Relaxed surfaces of Bi4NbY7S8Ca4 (P3m1)

Miller indices refer to the conventional cell with roughly a = 8.2 Å, c = 10.2 Å. A slab's termination, or an adsorbate's site, needn't be the most stable one. Unless it was free, the lattice is the bulk crystal's, which may come from another functional.

A (01-11) slab (8 Bi, 8 Ca, 2 Nb, 16 S and 14 Y atoms, net moment 4.8 μB), relaxed in r2SCAN with the first 24 atoms held:
48
Lattice="8.1891 0 0 -4.0945 12.4039 0 0 0 24.3093" pbc="T T F"
Nb 4.095 8.461 10.474
Y 0 8.324 10.569
Bi 2.152 6.164 10.707
Bi 6.038 6.164 10.707
S -2.049 10.267 10.655
S 2.049 10.267 10.655
Ca 4.095 12.23 10.696
Ca 0 12.266 10.703
S 2.019 1.884 10.755
S 6.17 1.884 10.755
Y 4.095 3.787 10.841
Y 0 3.924 10.755
Bi 4.095 8.088 13.468
Y -2.048 10.352 13.479
Y 2.048 10.352 13.479
Ca 2.07 1.877 13.638
Ca 6.119 1.877 13.638
S 0 3.883 13.624
Bi 0 8.092 13.613
S 0 12.297 13.567
S 4.095 12.297 13.563
S 4.095 3.878 13.668
Y 2.041 5.821 13.759
Y 6.148 5.821 13.759
Bi 0 4.015 7.39
Bi 4.095 3.998 7.385
S 0 8.273 7.743
S 4.095 8.269 7.749
Y -2.064 6.296 7.789
Y 2.064 6.296 7.789
Ca -2.082 10.27 7.942
Ca 2.082 10.27 7.942
S 0 12.285 7.869
S 4.095 12.301 7.852
Y 2.051 1.827 8.048
Y 6.138 1.827 8.048
Nb 0 12.379 16.091
Y 4.095 12.343 16.271
S 2.063 1.835 16.444
S 6.126 1.835 16.444
Ca 0 3.834 16.381
Ca 4.095 3.794 16.425
Y 4.095 8.031 16.423
Y 0 7.855 16.54
S 2.074 5.926 16.572
S 6.115 5.926 16.572
Bi -1.955 10.254 16.869
Bi 1.955 10.254 16.869

A (01-11) slab (8 Bi, 8 Ca, 2 Nb, 16 S and 14 Y atoms, net moment 5 μB), relaxed in r2SCAN with the first 24 atoms held:
48
Lattice="8.1891 0 0 -4.0945 12.4039 0 0 0 24.4036" pbc="T T F"
Bi 0 4.033 10.644
Y -2.047 6.297 10.655
Y 2.047 6.297 10.655
S 0 8.243 10.739
S 4.095 8.242 10.743
Bi 4.095 4.037 10.788
Ca -2.07 10.226 10.814
Ca 2.07 10.226 10.814
S 0 12.232 10.8
S 4.095 12.227 10.844
Y 2.054 1.766 10.935
Y 6.135 1.766 10.935
Nb 4.095 8.461 13.468
Y 0 8.324 13.563
S -2.049 10.267 13.649
S 2.049 10.267 13.649
S 2.019 1.884 13.75
S 6.17 1.884 13.75
Y 0 3.924 13.749
Bi 2.152 6.164 13.702
Bi 6.038 6.164 13.702
Ca 4.095 12.23 13.69
Ca 0 12.266 13.698
Y 4.095 3.787 13.835
Bi 1.937 2.096 7.53
Bi 6.252 2.096 7.53
Y 4.095 4.265 7.845
S -2.059 6.274 7.833
S 2.059 6.274 7.833
Nb 0 4.481 7.872
S -2.028 10.314 7.945
S 2.028 10.314 7.945
Ca 0 8.234 7.966
Ca 4.095 8.273 7.998
Y 4.095 12.201 8.138
Y 0 12.337 8.101
Y -2.057 10.31 16.321
Y 2.057 10.31 16.321
Ca 2.043 1.849 16.478
Ca 6.146 1.849 16.478
S 0 12.244 16.537
S 4.095 12.242 16.547
S 0 3.884 16.61
Y 2.036 5.843 16.624
Y 6.153 5.843 16.624
S 4.095 3.867 16.684
Bi 4.095 8.127 16.831
Bi 0 8.144 17.019
